Relaxed structures: amorphous Bi53Zr38Ti9 oxide

A learned potential made each cell by melting and quenching, and DFT then relaxed it at 0 K.

A cell of the glass, with its volume free (Bi20O64Ti3Zr14), relaxed in r2SCAN+rVV10:
101
Lattice="11.4576 0 0 0 11.4576 0 0 0 11.4576" pbc="T T T"
O 0.399 6.438 0.289
O 6.845 4.165 0.361
O 3.856 7.404 0.42
Bi 5.044 5.322 0.589
O 10.016 0.25 0.726
O 7.33 11.192 0.678
O 10.668 8.877 0.76
O 1.096 10.788 0.823
Bi 1.656 4.637 0.9
O 2.097 2.135 0.977
O 8.881 2.936 1.098
Bi 8.086 9.019 1.206
O 4.733 0.975 1.379
Bi 10.822 2.192 1.617
Bi 2.635 8.538 1.759
Zr 8.275 5.127 1.858
O 9.002 7.077 1.944
Ti 11.04 10.493 2.043
O 10.587 5.019 2.141
O 6.429 6.376 2.105
Zr 11.023 7.231 2.086
Bi 6.902 1.695 2.192
O 3.94 4.165 2.156
O 1.724 6.723 2.481
Bi 3.509 2.171 2.727
O 6.674 9.315 2.745
O 9.292 9.861 2.712
O 7.056 3.774 2.976
O 0.416 9.085 3.043
O 11.079 0.463 3.162
O 3.997 8.317 3.406
O 10.185 2.885 3.7
O 8.029 0.561 3.823
Zr 5.914 7.512 3.75
O 5.445 1.912 3.965
Ti 10.635 4.693 3.952
O 8.765 5.265 4.011
O 10.821 6.892 4.167
O 1.013 4.354 4.282
Bi 4.123 10.548 4.256
Zr 7.88 10.006 4.355
Bi 2.688 5.924 4.558
O 7.781 7.867 4.736
Bi 6.385 3.619 4.926
Bi 9.789 1.159 4.958
O 5.188 6.157 5.014
O 5.765 9.384 5.017
O 2.068 10.283 5.003
Zr 0.329 8.87 5.11
O 9.824 10.008 5.206
Zr 9.115 6.627 5.533
O 1.36 1.689 5.59
O 1.715 7.511 5.6
O 8.119 2.619 5.837
O 10.476 4.733 5.996
Zr 0.859 3.487 6.268
O 4.284 11.223 6.309
O 7.589 10.669 6.402
O 2.417 4.771 6.497
O 10.393 7.862 6.575
Bi 2.03 0.051 6.815
O 7.97 5.521 6.807
O 0.469 9.925 6.996
O 10.664 2.464 7.339
Zr 8.971 3.804 7.272
Bi 5.827 9.81 7.254
Bi 9.471 9.731 7.409
Bi 5.535 6.018 7.584
O 7.695 8.364 7.819
Bi 1.151 7.607 8.01
O 1.625 3.042 8.235
O 4.702 4.148 8.229
O 3.418 6.679 8.286
Bi 5.679 1.965 8.634
O 7.429 3.461 8.643
Zr 2.768 4.709 8.675
O 0.837 5.608 8.815
O 5.936 11.21 8.916
O 9.852 4.255 9.104
Zr 11.392 2.514 9.321
O 10.577 7.744 9.438
O 5.934 6.592 9.663
O 0.989 0.859 9.879
Bi 7.671 7.834 9.861
O 1.79 8.685 9.902
O 9.555 1.823 10.047
Bi 4.047 8.4 10.028
O 8.881 10.355 9.983
O 4.143 1.353 10.119
Zr 10.753 5.842 10.196
Bi 11.413 9.74 10.41
O 6.957 1.59 10.494
Zr 8.291 3.52 10.509
O 2.994 4.733 10.699
O 6.139 9.21 10.687
Ti 8.661 0.379 10.89
O 0.173 3.794 10.898
Zr 5.587 11.277 10.977
Zr 2.495 0.643 11.187
O 8.974 5.417 11.217
O 3.738 10.384 11.223

A cell of the glass, with its volume free (Bi20O66Ti4Zr14), relaxed in r2SCAN+rVV10:
104
Lattice="11.5714 0 0 0 11.5714 0 0 0 11.5714" pbc="T T T"
Zr 11.122 6.721 0.107
O 11.172 0.712 0.195
O 1.512 10.605 0.196
Zr 10.977 2.768 0.334
O 9.645 10.002 0.306
Bi 3.795 10.575 0.354
O 0.218 4.673 0.61
Ti 7.855 10.593 0.71
O 6.024 10.304 0.798
O 8.039 0.871 0.878
Bi 7.27 5.791 0.979
O 1.394 7.052 0.977
O 3.525 2.999 1.332
Zr 2.255 4.505 1.341
O 7.335 7.858 1.317
O 3.723 5.995 1.522
Bi 11.316 10.556 1.495
O 9.515 3.082 1.662
O 3.597 8.903 1.877
O 0.852 2.71 2.047
O 10.383 7.19 2.035
O 6.562 2.917 2.227
O 4.023 11.569 2.287
Zr 4.763 1.965 2.52
O 8.144 10.222 2.474
Zr 2.651 7.349 2.746
Bi 8.285 1.773 2.92
Bi 10.879 5.075 2.922
O 10.6 0.631 2.998
O 8.035 5.775 2.963
Bi 5.692 10.037 2.95
O 1.596 5.368 3.149
Bi 8.645 8.012 3.066
Ti 0.125 1.931 3.533
O 6.191 0.498 3.661
O 1.106 8.261 3.805
O 4.206 2.473 4.317
O 10.878 3.231 4.482
O 3.765 7.061 4.471
Bi 2.319 10.518 4.542
Bi 6.676 5.199 4.738
O 4.266 9.648 4.726
O 1.168 1.115 4.811
O 10.837 5.945 4.948
O 8.399 4.038 5.002
O 7.12 7.316 5.384
Zr 0.096 7.764 5.441
O 9.826 8.617 5.518
Bi 5.31 0.899 5.724
Bi 3.015 5.463 5.708
Zr 10.006 4.417 6.095
O 1.164 9.577 6.098
Zr 5.035 8.345 6.179
O 3.117 0.072 6.312
Bi 1.921 1.965 6.603
O 1.515 6.759 6.602
O 4.737 6.316 6.678
O 7.326 1.39 6.772
O 6.343 4.139 6.815
O 5.565 10.38 6.805
Zr 8.497 7.903 7.004
Bi 10.852 10.601 6.966
O 11.456 3.419 7.214
O 9.41 6.086 7.209
O 3.444 8.759 7.326
O 0.813 0.698 7.816
Ti 7.201 2.828 7.85
O 6.527 8.1 7.766
O 11.283 8.587 7.763
O 8.803 9.864 7.761
O 8.866 3.702 7.862
O 3.442 4.365 8.011
Ti 1.641 8.411 7.992
O 4.825 1.013 8.243
Zr 3.754 10.702 8.259
Zr 5.293 5.209 8.358
Bi 6.979 11.163 8.502
Bi 10.377 2.122 8.682
Bi 1.432 4.961 9.029
O 1.865 9.932 8.953
O 5.889 3.352 9.233
O 1.93 7.099 9.229
O 8.814 7.628 9.153
O 10.773 10.982 9.206
Zr 9.132 5.439 9.327
O 7.831 1.6 9.366
O 7.135 5.631 9.352
O 5.048 9.845 9.528
O 11.084 5.862 9.749
O 4.725 6.611 9.691
O 2.972 0.36 9.885
Bi 4.043 2.284 9.89
Bi 6.463 8.032 9.914
Zr 9.746 9.331 9.852
Zr 0.948 0.134 10.109
O 0.626 2.264 10.058
O 9.763 3.447 10.331
O 7.798 10.011 10.346
O 11.248 8.428 10.756
O 2.579 5.068 10.876
Bi 3.166 7.18 11.127
Bi 7.208 2.527 11.235
O 5.37 1.436 11.343
O 9.082 5.938 11.443

A cell of the glass, with its volume free (Bi20O64Ti3Zr14), relaxed in r2SCAN+rVV10:
101
Lattice="11.5873 0 0 0 11.5873 0 0 0 11.5873" pbc="T T T"
O 5.875 2.427 0.115
Bi 8.17 1.51 0.157
Bi 4.261 9.517 0.649
Zr 4.248 1.369 0.867
O 0.45 7.015 0.92
O 10.286 4.488 1.033
O 10.175 0.977 1.097
O 5.723 6.957 1.195
O 8.358 6.256 1.508
Bi 11.478 2.598 1.77
Bi 5.732 4.841 1.773
O 2.675 2.12 1.905
Bi 2.46 6.354 1.904
O 7.297 9.135 1.896
O 5.151 11.315 1.868
O 7.615 0.786 2.089
Bi 10.514 6.136 2.489
Ti 7.286 7.396 2.568
Bi 10.401 10.662 2.574
O 3.847 4.789 2.716
O 5.177 2.451 2.829
O 1.032 4.979 2.803
Zr 6.747 10.711 3.005
O 0.043 0.474 3.523
O 2.337 7.7 3.46
Zr 3.316 2.956 3.683
Bi 6.984 2.179 3.837
O 6.187 6.594 3.83
O 8.635 7.634 3.804
O 10.204 4.275 3.881
O 8.723 10.615 3.907
O 11.058 9.02 4.04
O 5.564 9.427 4.156
O 3.387 1.035 4.526
O 2.56 10.234 4.545
O 1.385 2.831 4.56
Ti 0.259 4.448 4.563
O 6.19 0.394 4.657
Zr 1.252 8.595 4.858
Zr 1.443 0.464 5.015
O 0.355 6.265 5.073
Zr 4.387 10.863 5.211
Bi 8.061 5.089 5.339
Zr 9.204 9.051 5.326
O 6.412 3.655 5.481
Zr 5.642 7.736 5.549
O 3.619 3.857 5.567
O 0.627 10.469 6.026
O 7.443 8.494 6.227
O 4.193 6.508 6.289
O 0.071 4.014 6.389
O 4.547 9.212 6.544
O 6.631 6.068 6.569
O 10.102 7.826 6.621
O 1.702 1.358 6.82
O 1.356 8.016 6.831
O 9.546 10.503 6.799
Zr 2.006 3.394 6.856
Zr 4.998 4.681 6.938
O 4.226 0.12 7.063
O 9.091 4.728 7.166
Bi 11.522 6.195 7.239
Bi 6.213 1.555 7.4
O 2.044 5.366 7.649
Bi 0.022 9.693 7.875
O 6.789 10.959 7.873
O 3.815 3.154 8.02
O 8.353 1.563 8.064
Bi 7.979 7.278 8.114
Bi 3.06 7.175 8.165
Bi 9.856 3.062 8.303
O 6.348 3.699 8.291
Zr 8.739 11.13 8.503
O 5.918 7.874 8.615
Bi 5.125 9.906 8.601
Bi 2.977 0.973 8.7
O 1.198 2.913 8.786
O 4.596 5.528 8.987
O 8.584 9.146 9.115
O 1.595 10.707 9.069
O 10.581 0.15 9.237
O 5.334 1.351 9.319
O 1.116 7.363 9.483
Zr 5.12 3.395 9.879
O 8.935 3.755 10.108
O 10.201 6.645 10.328
O 7.462 6.541 10.449
Bi 1.692 3.899 10.51
Zr 5.389 6.841 10.552
O 3.723 7.934 10.714
O 8.108 11.24 10.725
O 3.35 2.598 10.768
Ti 0.051 7.678 10.843
Bi 0.41 11.432 10.755
O 6.013 9.173 10.956
O 11.154 9.429 11.045
Zr 8.988 5.388 11.198
Bi 8.151 9.126 11.236
O 0.455 2.445 11.339
O 3.554 11.347 11.34
O 4.972 4.916 11.376

A cell of the glass, with its volume free (Bi18O61Ti3Zr14), relaxed in r2SCAN+rVV10:
96
Lattice="11.3257 0 0 0 11.3257 0 0 0 11.3257" pbc="T T T"
O 8.588 1.146 0.191
O 3.708 0.199 0.294
O 6.733 4.846 0.424
O 4.585 8.95 0.429
O 11.239 0.281 0.522
Zr 7.736 3.048 0.536
Zr 3.964 6.91 0.834
Zr 0.64 7.262 0.793
Zr 5.52 0.504 0.88
Ti 3.041 9.859 0.915
O 0.718 5.133 0.983
O 11.019 9.088 1.109
Bi 2.012 3.465 1.182
O 9.352 4.099 1.408
Bi 8.635 10.383 1.381
O 2.424 8.06 1.625
Bi 7.738 6.541 1.678
O 3.458 5.193 1.92
O 6.596 10.617 2.131
O 5.623 6.909 2.207
O 7.519 2.444 2.498
O 2.628 10.692 2.519
O 11.153 6.871 2.683
O 4.776 1.246 2.807
O 8.305 8.474 2.842
Bi 0.274 0.39 3.036
O 11.097 2.447 3.006
O 9.327 0.003 3.176
Zr 9.372 3.342 3.343
O 7.916 5.043 3.6
Bi 4.825 5.216 3.586
Ti 3.493 0.316 3.861
Bi 10.311 8.319 3.986
Bi 6.396 9.406 3.989
Bi 1.496 5.67 4.219
Bi 6.23 2.106 4.272
O 1.963 1.193 4.375
O 3.307 3.826 4.491
O 3.566 6.583 4.6
O 4.133 10.205 4.747
O 6.771 0.153 4.821
O 8.532 2.235 4.969
O 10.223 4.446 4.956
O 10.951 11.084 5.12
O 0.762 7.387 5.214
Zr 8.898 0.223 5.256
O 8.231 9.598 5.538
O 4.203 1.291 5.62
Bi 8.199 5.285 5.628
O 9.214 7.157 5.57
O 6.505 6.819 5.663
Zr 2.589 2.625 5.879
O 1.36 4.617 6.247
O 5.672 9.154 6.412
O 0.669 1.982 6.71
Bi 4.561 7.291 6.668
Zr 4.474 10.843 6.773
Zr 7.657 8.205 6.901
Bi 10.914 3.762 7.008
Zr 0.198 11.292 7.071
O 9.522 0.373 7.232
Bi 0.126 7.166 7.246
O 2.469 10.858 7.242
O 0.288 9.261 7.287
O 3.081 2.997 7.754
O 5.733 0.578 7.928
O 2.187 7.488 7.973
O 9 7.26 8.181
O 6.159 7.323 8.262
O 7.501 9.426 8.627
Zr 2.052 9.394 8.701
O 4.162 9.401 8.676
O 5.313 4.108 8.834
Bi 7.54 0.203 9.052
O 0.305 4.91 9.129
Bi 2.47 5.285 9.159
O 0.587 11.05 9.162
Bi 4.285 2.351 9.385
Bi 6.66 5.474 9.643
Zr 9.257 8.131 9.933
O 0.086 8.276 9.898
Zr 5.753 8.726 9.907
Bi 10.395 1.44 10.25
O 8.932 3.558 10.165
O 9.561 10.129 10.228
O 5.031 6.742 10.421
O 3.014 3.708 10.644
O 6.34 10.653 10.633
O 1.982 9.65 10.784
O 2.312 6.594 10.874
Ti 0.048 10.042 10.852
Zr 10.487 4.614 10.96
O 7.496 7.898 10.985
O 5.979 2.153 11.22
O 0.297 2.897 11.153
O 9.977 6.59 11.198

A cell of the glass, with its volume free (Bi20O64Ti3Zr14), relaxed in r2SCAN+rVV10:
101
Lattice="11.5435 0 0 0 11.5435 0 0 0 11.5435" pbc="T T T"
Bi 11.274 0.196 0.03
O 8.233 11.161 0.192
O 9.737 5.78 0.332
Ti 5.821 4.803 0.521
Zr 9.889 7.885 0.582
O 10.755 9.782 0.638
Bi 3.399 11.012 0.648
O 3.918 4.625 0.655
Bi 9.04 3.752 0.762
O 4.967 9.134 0.774
O 5.595 0.36 0.966
Bi 2.705 2.859 1.021
O 2.071 9.082 1.091
O 1.553 0.598 1.224
O 7.991 8.412 1.222
Zr 6.75 10.125 1.228
O 6.155 3.272 1.44
O 6.262 6.144 1.622
O 10.311 0.799 2.131
O 10.667 7.781 2.44
Zr 5.927 1.592 2.561
O 10.317 4.054 2.614
Bi 3.64 8.344 2.561
O 3.866 2.09 2.695
O 3.911 10.483 2.746
Bi 0.024 9.657 2.804
Bi 0.256 2.311 3.029
O 7.062 11.303 2.998
Bi 7.431 7.231 3.082
O 6.191 8.921 3.174
O 7.722 2.258 3.413
Zr 8.939 0.581 3.622
O 1.832 8.771 3.838
O 9.592 10.177 3.843
Bi 4.363 4.844 3.857
O 1.973 3.413 4.233
Bi 8.902 4.004 4.378
O 5.319 1.045 4.466
O 10.248 2.16 4.542
O 6.02 6.068 4.505
Zr 5.3 10.49 4.451
O 1.229 0.803 4.55
Zr 3.28 1.675 4.828
Bi 0.943 5.487 4.815
O 4.299 8.677 4.95
O 3.199 5.807 5.334
O 4.498 3.388 5.399
O 3.526 11.208 5.425
O 8.583 0.391 5.715
O 10.386 4.962 5.76
Bi 2.44 9.309 5.792
O 0.94 7.343 6.006
Bi 9.005 9.8 5.95
O 6.289 10.384 6.197
O 7.931 7.371 6.328
Bi 0.187 1.012 6.364
O 8.369 3.182 6.44
Bi 5.732 7.137 6.43
O 11.028 10.521 6.453
Bi 6.959 1.633 6.717
O 2.726 2.211 6.806
O 1.22 4.732 6.824
Zr 3.31 4.339 6.999
O 5.294 5.169 7.367
Bi 10.123 3.953 7.611
O 1.499 11.377 7.698
Zr 0.885 6.746 7.848
O 10.622 8.202 7.86
O 7.875 9.442 8.118
Zr 8.717 7.445 8.24
Zr 5.918 10.359 8.186
O 8.632 5.301 8.316
O 2.782 6.064 8.339
O 4.644 8.901 8.437
Zr 0.222 9.957 8.463
O 6.44 2.905 8.591
O 7.421 0.407 8.731
O 4.734 0.531 8.759
Bi 2.769 1.444 8.893
Zr 6.676 4.901 8.921
O 6.802 7.006 8.85
O 1.495 8.386 8.896
O 3.34 3.614 8.968
O 11.151 5.559 8.976
O 10.318 11.059 9.321
Zr 8.519 10.351 9.924
Bi 6.105 1.516 10.236
Zr 3.152 5.313 10.195
O 9.083 8.392 10.195
O 5.183 5.479 10.276
Bi 5.314 7.996 10.336
O 6.396 10.002 10.292
O 1.177 10.328 10.397
O 10.581 3.501 10.845
Ti 11.265 5.225 10.775
O 3.051 7.33 10.812
O 7.306 4.392 10.889
Ti 1.573 8.442 10.909
O 3.774 1.803 11.076
O 1.429 4.752 11.126
O 0.196 7.268 11.122

A cell of the glass, with its volume free (Bi20O66Ti4Zr14), relaxed in r2SCAN+rVV10:
104
Lattice="11.4434 0 0 0 11.4434 0 0 0 11.4434" pbc="T T T"
Bi 9.835 7.257 0.306
Zr 9.978 3.088 0.584
O 6.202 0.46 0.746
Bi 6.107 6.281 0.828
O 2.396 2.284 0.903
O 10.144 5.218 0.864
O 2.787 8.2 1.043
O 10.548 10.193 0.977
Zr 6.094 9.871 1.063
Zr 3.881 0.775 1.203
Zr 1.017 9.685 1.168
O 9.108 1.259 1.265
Bi 2.167 6.025 1.396
O 1.931 11.419 1.517
O 5.168 2.583 1.661
O 8.207 3.802 1.669
O 0.094 7.727 1.789
O 4.241 5.587 1.874
O 8.536 7.012 1.955
O 11.245 2.977 2.071
O 6.064 8.072 2.308
O 4.497 10.458 2.308
O 7.626 10.177 2.417
Zr 9.613 11.107 2.589
Zr 1.3 1.797 2.656
O 2.246 4.028 2.794
Zr 4.315 3.729 3.008
Zr 9.078 5.143 2.98
O 3.378 1.564 3.217
Bi 7.485 2.257 3.193
Bi 3.687 8.687 3.315
O 1.609 9.394 3.306
O 11.333 0.467 3.373
Zr 7.839 8.395 3.406
O 1.938 6.444 3.507
O 6.23 4.268 3.637
O 9.722 9.213 3.662
O 10.919 5.443 3.756
Bi 0.178 7.874 3.934
Ti 1.113 4.669 4.11
O 8.713 0.641 4.175
O 9.058 3.421 4.216
O 8.246 6.448 4.433
O 0.88 2.822 4.602
Bi 4.819 0.808 4.851
O 4.015 10.168 4.99
O 4.183 3.294 5.076
Bi 10.288 1.843 5.259
O 6.977 8.603 5.259
O 6.732 2.173 5.684
O 1.539 5.134 5.824
Bi 5.998 4.2 5.934
O 2.548 8.184 5.875
Bi 2.007 10.371 6.007
Ti 7.897 7.138 6.242
O 3.336 0.865 6.367
O 9.448 7.871 6.61
Bi 2.29 2.775 6.789
Bi 10.43 5.456 6.768
Bi 5.347 9.232 6.757
O 6.139 11.269 6.796
Bi 9.35 10.121 6.857
O 10.238 3.313 6.965
O 8.145 5.441 7.049
Zr 2.465 6.56 6.957
O 4.189 5.457 7.245
O 11.371 10.038 7.408
O 8.882 1.021 7.477
Ti 7.131 1.404 7.462
O 0.699 1.352 7.588
O 6.812 7.666 7.696
O 0.601 6.687 7.828
O 6.705 3.151 8.022
O 2.668 10.118 8.051
O 1.106 3.854 8.624
O 3.644 3.167 8.663
Zr 10.772 2.496 8.779
O 8.587 9.742 8.824
O 10.146 5.071 8.911
O 2.85 6.544 9.03
O 5.369 9.498 8.987
Zr 0.878 10.925 9.024
Bi 4.382 0.238 9.11
Ti 4.044 4.95 9.146
Bi 7.91 4.705 9.171
O 6.735 0.856 9.373
O 10.704 0.518 9.626
Zr 7.069 8.45 9.601
O 2.229 0.812 9.714
Bi 0.732 5.66 9.695
O 9.046 2.766 10.074
O 5.553 5.214 10.094
Bi 3.431 8.674 10.32
Zr 2.285 2.739 10.405
Bi 8.687 11.436 10.407
O 7.934 6.798 10.462
O 1.226 9.558 10.553
O 0.18 2.952 10.712
O 2.876 4.68 10.683
O 4.33 1.806 10.769
O 4.185 10.598 11.099
Bi 6.339 2.326 11.154
O 5.514 8.057 11.179
O 7.672 9.578 11.209
